Relaxed point defects in Ga4SiO8 (C2/m)

Each is one defect in a periodic cell, named by the atoms that it adds and removes. Nearby atoms may have rearranged, and its site needn't be the most stable one. Unless it was free, the lattice is the bulk crystal's, which may come from another functional.

One interstitial As atom (AsGa24O48Si6, charge -3), loosely relaxed in r2SCAN:
79
Lattice="-6.1473 7.3555 0.0017 5.4975 2.9422 -7.5138 -6.7971 0 -7.5104" pbc="T T T"
O -2.375 4.489 -14.423
O -6.731 7.47 -13.463
O -0.698 3.019 -13.374
Ga -3.374 4.467 -12.862
Ga -3.337 7.431 -12.791
O -4.412 8.9 -12.825
O -4.393 5.959 -12.597
Ga -0.106 4.44 -12.299
Ga -6.306 8.89 -12.261
Ga -6.293 5.972 -12.244
O -2.006 7.306 -11.517
O -8.273 8.828 -11.455
O -2.156 4.44 -11.434
O 0.045 2.967 -10.936
O -6.057 4.441 -10.879
O -6.103 7.402 -10.897
O -3.682 8.838 -10.174
Ga -1.851 2.924 -10.089
Ga -1.874 5.923 -10.097
Ga -8.095 7.298 -10.105
O -9.997 7.241 -9.714
O -3.778 2.948 -9.611
Ga 1.515 3.005 -9.613
O -3.779 5.972 -9.596
Ga -4.794 1.422 -9.533
Ga -4.794 4.469 -9.514
Ga -4.821 7.545 -9.461
O -1.389 4.425 -8.993
O -7.777 5.78 -8.968
O -1.568 7.469 -8.959
O -7.807 8.72 -8.925
O -5.463 9.098 -8.48
O 0.761 7.058 -8.409
O -5.837 1.54 -8.012
O -5.867 4.318 -8.012
O -5.869 6.936 -8.007
As 1.648 4.409 -7.765
Si -0.55 7.681 -7.568
Si -6.728 8.502 -7.559
Si -6.891 0.159 -7.471
Si -6.86 2.939 -7.485
Si -0.661 4.423 -7.408
Si -6.906 5.731 -7.444
O -1.458 2.916 -7.022
O -1.52 5.903 -7.037
O -1.767 8.945 -6.954
O -7.938 4.356 -6.909
O -7.857 7.257 -6.866
O 0.208 1.378 -6.016
O -6.093 2.939 -5.929
O -6.055 5.755 -5.916
O -3.774 1.519 -5.682
O -0.081 4.466 -5.731
Ga -2.589 2.901 -5.502
O -3.641 4.392 -5.472
Ga -2.552 5.854 -5.473
Ga -2.669 8.832 -5.365
O -3.655 7.3 -5.329
Ga -8.845 7.451 -5.245
O 2.439 2.947 -5.11
Ga -5.549 7.264 -4.852
Ga 0.542 2.9 -4.835
Ga -5.556 4.358 -4.779
O -1.284 2.898 -4.147
O -7.361 7.284 -4.128
O -1.384 5.96 -4.032
O 0.791 1.446 -3.459
O -5.393 2.916 -3.446
O -5.355 5.826 -3.418
O -3.046 1.354 -3.215
Ga -1.192 1.459 -2.776
O -3.039 4.335 -2.704
Ga -1.169 4.377 -2.709
Ga -7.297 5.92 -2.693
Ga -3.977 2.822 -2.121
Ga -4.143 5.646 -1.938
O -0.877 2.902 -1.532
O -7.076 7.45 -1.508
O -5.202 6.288 -0.469

One interstitial As atom (AsGa24O48Si6, charge -1), loosely relaxed in r2SCAN:
79
Lattice="-6.1473 7.3555 0.0017 5.4975 2.9422 -7.5138 -6.7971 0 -7.5104" pbc="T T T"
O -2.317 4.438 -14.486
O -0.596 2.949 -13.447
Ga -3.39 4.405 -12.899
Ga -3.294 7.372 -12.915
O -4.384 8.83 -12.857
O -4.363 5.936 -12.643
Ga -0.109 4.427 -12.292
Ga -6.284 5.912 -12.314
Ga -6.272 8.84 -12.321
O -2.01 7.357 -11.559
O -2.066 4.418 -11.54
O -8.2 8.825 -11.494
O 0.099 2.944 -10.962
O -6.082 7.369 -10.967
O -6.053 4.448 -10.938
Ga -1.841 2.957 -10.168
Ga -1.805 5.897 -10.173
Ga -7.984 7.367 -10.144
O -3.753 8.789 -10.016
Ga 1.535 3.02 -9.709
O -3.737 5.891 -9.739
O -9.888 7.313 -9.695
Ga -4.785 1.442 -9.583
O -3.729 2.913 -9.629
Ga -4.757 4.406 -9.583
Ga -4.788 7.363 -9.607
O -7.541 2.924 -9.039
O -1.524 4.427 -9.009
O -7.514 5.896 -9.017
O -1.519 7.403 -9.016
O -7.532 8.844 -9.016
O -5.737 1.456 -8.005
O 0.297 3.067 -8.036
O -5.734 4.395 -8.014
O 0.211 5.975 -8.022
O -5.711 7.379 -8.016
As 2.286 3.858 -7.64
Si -0.671 1.497 -7.47
Si -6.764 2.962 -7.495
Si -0.782 4.461 -7.473
Si -6.758 5.895 -7.482
Si -12.919 7.358 -7.502
Si -0.725 7.378 -7.495
O -7.832 4.426 -6.976
O -7.794 7.362 -6.961
O -1.734 8.854 -6.967
O -1.739 2.93 -6.929
O -1.818 5.875 -6.948
O 0.173 1.509 -5.98
O -5.978 5.86 -5.963
O -6.054 2.944 -5.938
O 0.047 4.453 -5.944
O 0.013 7.37 -5.932
O -3.78 1.45 -5.525
Ga -8.828 7.366 -5.427
Ga -2.659 8.849 -5.375
Ga -2.687 2.889 -5.326
Ga -2.689 5.866 -5.345
O -3.708 4.381 -5.163
O -3.7 7.365 -5.219
O 2.472 2.905 -4.846
Ga 0.541 2.976 -4.8
Ga -5.601 4.38 -4.755
Ga -5.595 7.349 -4.841
O -1.304 3.002 -4.072
O -7.479 7.314 -4.12
O -1.423 5.887 -3.974
O 0.734 1.444 -3.444
O -5.386 2.917 -3.371
O -5.381 5.874 -3.437
O -3.053 1.548 -3.005
Ga -1.152 1.476 -2.748
Ga -7.327 5.894 -2.691
Ga -1.18 4.42 -2.634
O -3.068 4.353 -2.135
Ga -4.135 5.815 -2.047
Ga -3.96 2.758 -1.832
O -6.888 7.375 -1.551
O -5.132 5.891 -0.493

One interstitial As atom (AsGa24O48Si6, charge +1), loosely relaxed in r2SCAN:
79
Lattice="-6.1473 7.3555 0.0017 5.4975 2.9422 -7.5138 -6.7971 0 -7.5104" pbc="T T T"
O -2.402 4.182 -14.459
O -0.49 2.931 -13.493
Ga -3.288 7.39 -12.945
Ga -3.305 4.492 -12.801
O -4.359 8.841 -12.829
O -4.341 5.95 -12.578
Ga -6.244 8.812 -12.354
Ga -6.285 5.889 -12.332
O -2.015 7.358 -11.567
O -8.199 8.844 -11.554
O -2.019 4.416 -11.522
O 0.089 2.939 -11
O -6.061 4.406 -10.981
O -6.088 7.363 -10.975
Ga -1.835 2.947 -10.18
Ga -1.84 5.906 -10.182
Ga -7.995 7.366 -10.195
O -3.744 8.775 -9.936
O -3.745 2.944 -9.826
Ga 1.357 2.867 -9.671
O -3.727 5.888 -9.704
O -9.884 7.366 -9.727
Ga -4.788 1.479 -9.587
Ga -4.77 4.421 -9.62
Ga -4.805 7.337 -9.61
O -1.448 4.428 -9.054
O -7.52 5.894 -9.062
O -1.383 7.373 -9.067
O -7.554 8.838 -9.054
O -7.585 2.932 -9.012
O 0.344 2.998 -8.067
O -5.755 1.531 -8.014
O -5.712 4.417 -8.037
O 0.351 5.892 -8.043
O -5.753 7.39 -8.027
Si -6.7 3.043 -7.56
Si -0.685 1.476 -7.509
As 2.492 3.713 -7.496
Si -0.725 4.446 -7.511
Si -6.813 5.934 -7.509
Si -0.648 7.343 -7.514
Si -0.602 10.231 -7.505
O -1.732 2.947 -6.996
O -7.832 4.447 -7.013
O -1.73 5.89 -6.996
O -7.857 7.377 -6.998
O -1.65 8.784 -6.99
O 0.091 1.5 -5.978
O -6.141 2.925 -5.966
O 0.039 4.417 -5.957
O -6.053 5.9 -5.98
O 0.108 7.338 -5.971
Ga -2.67 2.956 -5.415
Ga -2.686 5.889 -5.422
Ga -8.814 7.371 -5.424
Ga -2.629 8.818 -5.433
O 2.43 2.954 -5.341
O -3.74 4.414 -5.301
O -3.713 7.377 -5.283
O -3.711 1.485 -5.242
Ga -5.601 7.368 -4.852
Ga -5.603 1.462 -4.842
Ga 0.486 2.954 -4.813
Ga -5.624 4.419 -4.839
O -1.421 2.946 -4.013
O -1.431 5.882 -4.029
O -7.542 7.376 -4.041
O 0.761 1.491 -3.485
O -5.392 2.936 -3.494
O -5.381 5.9 -3.496
Ga -1.138 1.472 -2.701
Ga -1.213 4.421 -2.66
Ga -7.317 5.886 -2.698
O -3.089 1.468 -2.202
O -3.099 4.41 -2.232
Ga -4.173 2.957 -2.089
Ga -4.138 5.891 -2.098
O -6.815 7.352 -1.568
O -5.067 5.88 -0.512

One interstitial As atom (AsGa24O48Si6, charge +3), loosely relaxed in r2SCAN:
79
Lattice="-6.1473 7.3555 0.0017 5.4975 2.9422 -7.5138 -6.7971 0 -7.5104" pbc="T T T"
O -2.23 4.346 -14.593
O -0.523 2.872 -13.611
Ga -3.285 4.402 -13.022
O -4.373 5.854 -12.972
Ga -3.295 7.319 -12.99
O -4.346 8.791 -12.868
Ga -6.297 5.842 -12.508
Ga -6.222 8.744 -12.409
O -2.01 4.35 -11.633
O -2.074 7.288 -11.576
O -8.219 8.807 -11.587
O 0.152 2.86 -11.075
O -6.11 4.518 -11.084
O -6.06 7.229 -11.11
Ga -1.748 2.871 -10.289
Ga -1.842 5.783 -10.309
Ga -8.054 7.346 -10.246
Ga -5.507 5.91 -9.89
O -3.682 3.013 -9.812
Ga -4.81 1.512 -9.74
Ga 1.433 2.72 -9.707
O -9.942 7.353 -9.665
O -3.699 5.741 -9.454
O -3.563 8.695 -9.523
O -7.545 2.941 -9.07
O -1.419 4.32 -9.064
O -7.376 5.896 -9.125
O -1.493 7.285 -9.107
O -7.429 8.741 -9.129
Ga -3.511 7.268 -8.287
As -3.995 3.784 -8.202
O -5.681 4.557 -8.166
O -5.295 2.184 -8.089
O 0.502 2.833 -8.091
O 0.266 5.748 -8.034
O -5.519 7.258 -8.049
O 0.271 8.627 -8.018
Si -0.514 4.12 -7.657
Si -6.789 2.961 -7.551
Si -0.691 7.213 -7.574
Si -6.725 8.716 -7.562
Si -0.846 10.08 -7.464
Si -6.758 5.876 -7.449
O -1.665 2.774 -7.093
O -7.79 4.44 -7.058
O -2.189 6.337 -7.097
O -7.759 7.288 -7.052
O -1.96 8.898 -7.041
O 0.113 1.445 -6.001
O -6.108 2.966 -5.968
O -0.172 4.392 -6.038
O -0.079 7.297 -6.01
O -6.021 5.846 -5.932
Ga -2.593 2.911 -5.473
Ga -8.801 7.329 -5.494
O -3.69 1.452 -5.37
Ga -2.745 5.91 -5.366
Ga -2.755 8.856 -5.367
O 2.375 2.999 -5.318
O -3.694 4.363 -5.332
O -3.795 7.391 -5.215
Ga -5.574 1.431 -4.936
Ga 0.504 2.955 -4.832
Ga -5.585 4.367 -4.797
Ga -5.654 7.349 -4.818
O -1.418 2.905 -4.041
O -1.539 5.871 -3.998
O -7.576 7.326 -4.041
O 0.709 1.494 -3.523
O -5.39 2.87 -3.476
O -5.397 5.827 -3.464
Ga -7.282 5.862 -2.763
Ga -1.217 1.46 -2.668
Ga -1.245 4.38 -2.716
O -3.093 1.353 -2.211
O -3.116 4.36 -2.152
Ga -4.134 2.845 -2.079
Ga -4.175 5.846 -2.027
O -6.615 7.387 -1.587

One interstitial As atom (AsGa24O48Si6, charge -2, atomic moments summing to 0.7 μB), loosely relaxed in r2SCAN:
79
Lattice="-6.1473 7.3555 0.0017 5.4975 2.9422 -7.5138 -6.7971 0 -7.5104" pbc="T T T"
Si -1.395 3.068 -14.995
O -2.383 4.476 -14.432
O -0.692 2.997 -13.397
Ga -3.367 4.452 -12.862
O -4.413 8.875 -12.852
Ga -3.338 7.406 -12.83
O -4.404 5.94 -12.641
Ga -0.12 4.434 -12.334
Ga -6.305 8.873 -12.281
Ga -6.3 5.967 -12.228
O -2.013 7.309 -11.541
O -8.272 8.833 -11.456
O -2.148 4.435 -11.445
O 0.04 2.972 -10.967
O -6.046 4.431 -10.892
O -6.083 7.416 -10.898
O -3.683 8.848 -10.176
Ga -1.86 2.932 -10.104
Ga -1.881 5.92 -10.12
Ga -8.083 7.317 -10.1
Ga 1.484 3.01 -9.716
O -9.975 7.239 -9.667
O -3.77 2.937 -9.614
O -3.776 5.974 -9.624
Ga -4.787 1.414 -9.529
Ga -4.778 4.464 -9.526
Ga -4.793 7.553 -9.47
O -1.399 4.428 -8.993
O -7.704 5.801 -8.988
O -1.537 7.451 -8.989
O -7.704 8.75 -8.955
O -5.378 9.247 -8.381
O 0.763 6.926 -8.333
O -5.839 1.514 -8.014
O -5.838 4.332 -8.015
O -5.822 7.021 -8.008
As 1.562 4.407 -7.713
Si -0.582 7.615 -7.55
Si -6.695 8.562 -7.55
Si -6.854 2.938 -7.491
Si -6.862 5.757 -7.467
Si -0.75 4.426 -7.386
O -1.509 2.914 -7.015
O -1.571 5.924 -7.036
O -1.776 8.915 -6.961
O -7.914 4.369 -6.93
O -7.833 7.268 -6.923
O 0.179 1.401 -5.989
O -6.082 2.939 -5.946
O -6.041 5.782 -5.929
O 0.043 7.445 -5.936
O -0.153 4.475 -5.715
O -3.755 1.49 -5.612
Ga -2.595 2.892 -5.462
O -3.641 4.388 -5.433
Ga -2.568 5.863 -5.437
Ga -8.818 7.395 -5.35
Ga -2.672 8.83 -5.366
O -3.669 7.307 -5.303
O 2.427 2.943 -5.131
Ga 0.534 2.92 -4.813
Ga -5.566 4.37 -4.796
Ga -5.557 7.281 -4.839
O -1.295 2.903 -4.113
O -7.401 7.3 -4.134
O -1.391 5.965 -4.005
O -5.408 2.911 -3.47
O 0.787 1.44 -3.447
O -5.36 5.826 -3.412
O -3.04 1.417 -3.097
Ga -1.165 1.459 -2.76
Ga -1.165 4.384 -2.697
Ga -7.293 5.913 -2.708
O -3.041 4.341 -2.641
Ga -4.013 2.819 -2.177
Ga -4.145 5.647 -1.926
O -0.868 2.908 -1.524
O -7.081 7.428 -1.509
O -5.21 6.211 -0.479

One interstitial As atom (AsGa24O48Si6, atomic moments summing to 0.6 μB), loosely relaxed in r2SCAN:
79
Lattice="-6.1473 7.3555 0.0017 5.4975 2.9422 -7.5138 -6.7971 0 -7.5104" pbc="T T T"
O -2.354 4.422 -14.477
O -0.572 2.946 -13.486
Ga -3.31 7.36 -12.929
Ga -3.399 4.348 -12.821
O -4.373 8.833 -12.811
O -4.355 5.9 -12.677
Ga -6.267 5.896 -12.326
Ga -6.27 8.83 -12.346
O -2.044 7.363 -11.554
O -2.052 4.413 -11.529
O -8.176 8.819 -11.537
O 0.093 2.954 -11.013
O -6.059 7.36 -10.983
O -6.071 4.439 -10.934
Ga -1.843 2.946 -10.179
Ga -1.833 5.893 -10.193
Ga -7.981 7.37 -10.185
O -9.885 7.369 -9.759
O -3.748 8.825 -9.85
Ga 1.435 3.014 -9.715
O -3.73 5.889 -9.723
Ga -4.783 1.492 -9.605
Ga -4.77 4.41 -9.582
Ga -4.791 7.362 -9.608
O -3.698 2.945 -9.541
O -1.381 4.422 -9.056
O -7.615 2.929 -9.046
O -7.561 5.9 -9.046
O -1.412 7.369 -9.049
O -7.51 8.835 -9.049
O 0.405 2.947 -8.067
O 0.386 5.91 -8.056
O -5.776 1.467 -8.039
O -5.78 4.403 -8.038
O -5.734 7.35 -8.028
Si -6.804 2.97 -7.528
As 2.434 3.71 -7.517
Si -0.697 4.435 -7.499
Si -6.803 5.889 -7.511
Si -12.901 7.344 -7.527
Si -0.653 7.361 -7.515
Si -6.79 8.808 -7.5
O -1.672 2.958 -6.99
O -7.866 4.432 -6.997
O -1.701 5.869 -6.987
O -7.82 7.373 -6.986
O -1.694 8.814 -6.972
O 0.162 1.495 -5.982
O -6.089 2.945 -5.977
O 0.141 4.418 -5.982
O -6.037 5.878 -5.98
O 0.105 7.354 -5.979
O -3.753 1.48 -5.487
Ga -2.667 2.932 -5.427
Ga -2.668 5.884 -5.415
Ga -8.831 7.369 -5.442
Ga -2.677 8.855 -5.401
O -3.714 4.408 -5.266
O -3.71 7.36 -5.283
Ga -5.611 1.48 -4.849
Ga 0.532 2.949 -4.782
Ga -5.618 4.409 -4.839
Ga -5.608 7.352 -4.845
O 2.471 2.857 -4.679
O -1.351 2.986 -4.091
O -7.529 7.339 -4.091
O -1.403 5.89 -4.04
O -5.423 2.959 -3.487
O -5.4 5.889 -3.475
O 0.694 1.436 -3.426
O -3.13 1.557 -2.834
Ga -1.188 1.475 -2.736
Ga -1.195 4.426 -2.671
Ga -7.335 5.886 -2.698
O -3.092 4.417 -2.233
Ga -4.123 2.92 -2.112
Ga -4.134 5.893 -2.099
O -6.941 7.362 -1.534
O -5.102 5.91 -0.528

One interstitial As atom (AsGa24O48Si6, charge +2, atomic moments summing to 0.8 μB), loosely relaxed in r2SCAN:
79
Lattice="-6.1473 7.3555 0.0017 5.4975 2.9422 -7.5138 -6.7971 0 -7.5104" pbc="T T T"
O -2.379 4.371 -14.528
O -0.572 2.885 -13.526
Ga -3.307 7.32 -12.983
Ga -3.339 4.381 -12.945
O -4.366 5.865 -12.824
O -4.349 8.793 -12.845
Ga -6.311 5.848 -12.482
Ga -6.228 8.77 -12.376
O -2.045 4.38 -11.582
O -2.048 7.292 -11.588
O -8.218 8.817 -11.576
O -6.111 7.255 -11.07
O 0.113 2.888 -11.045
O -6.1 4.516 -11.036
Ga -1.775 2.887 -10.274
Ga -1.781 5.833 -10.295
Ga -8.061 7.355 -10.257
Ga -5.584 5.943 -9.857
Ga 1.385 2.79 -9.67
O -9.924 7.388 -9.735
O -3.684 8.69 -9.706
Ga -4.824 1.539 -9.628
O -3.73 3.036 -9.627
O -3.735 5.731 -9.452
O -7.558 2.919 -9.079
O -1.482 4.364 -9.065
O -7.462 5.856 -9.112
O -7.536 8.778 -9.097
O -1.531 7.295 -9.049
As -3.795 4.244 -8.28
O -5.641 4.454 -8.211
O -5.687 7.207 -8.157
Ga -3.675 7.511 -8.236
O -5.771 1.447 -8.053
O 0.39 2.916 -8.11
O 0.366 5.839 -8.1
Si -0.612 4.354 -7.557
Si -0.619 7.313 -7.564
Si -6.798 8.815 -7.562
Si -0.662 10.251 -7.554
Si -6.864 2.827 -7.536
Si -6.812 5.883 -7.467
O -1.683 2.875 -7.021
O -7.788 4.403 -7.045
O -1.698 5.822 -7
O -7.811 7.305 -7.039
O -1.736 8.797 -7.041
O 0.149 1.425 -6.051
O -6.034 2.923 -6.042
O 0.118 4.35 -6.035
O -6.006 5.842 -5.986
O 0.077 7.335 -6.03
Ga -8.808 7.326 -5.476
O -3.71 1.437 -5.353
Ga -2.636 2.897 -5.436
Ga -2.684 5.843 -5.429
Ga -2.669 8.796 -5.449
O 2.436 2.907 -5.251
O -3.709 4.353 -5.268
O -3.713 7.325 -5.234
Ga -5.593 1.425 -4.91
Ga 0.555 2.922 -4.845
Ga -5.599 4.367 -4.848
Ga -5.609 7.337 -4.849
O -1.379 2.894 -4.072
O -7.538 7.325 -4.096
O -1.484 5.861 -4.039
O 0.748 1.473 -3.511
O -5.395 2.888 -3.5
O -5.41 5.835 -3.49
Ga -7.324 5.869 -2.763
Ga -1.197 1.433 -2.703
Ga -1.208 4.36 -2.746
O -3.096 1.377 -2.303
O -3.084 4.379 -2.24
Ga -4.099 2.875 -2.123
Ga -4.128 5.87 -2.119
O -6.876 7.318 -1.589
O -5.133 5.802 -0.572
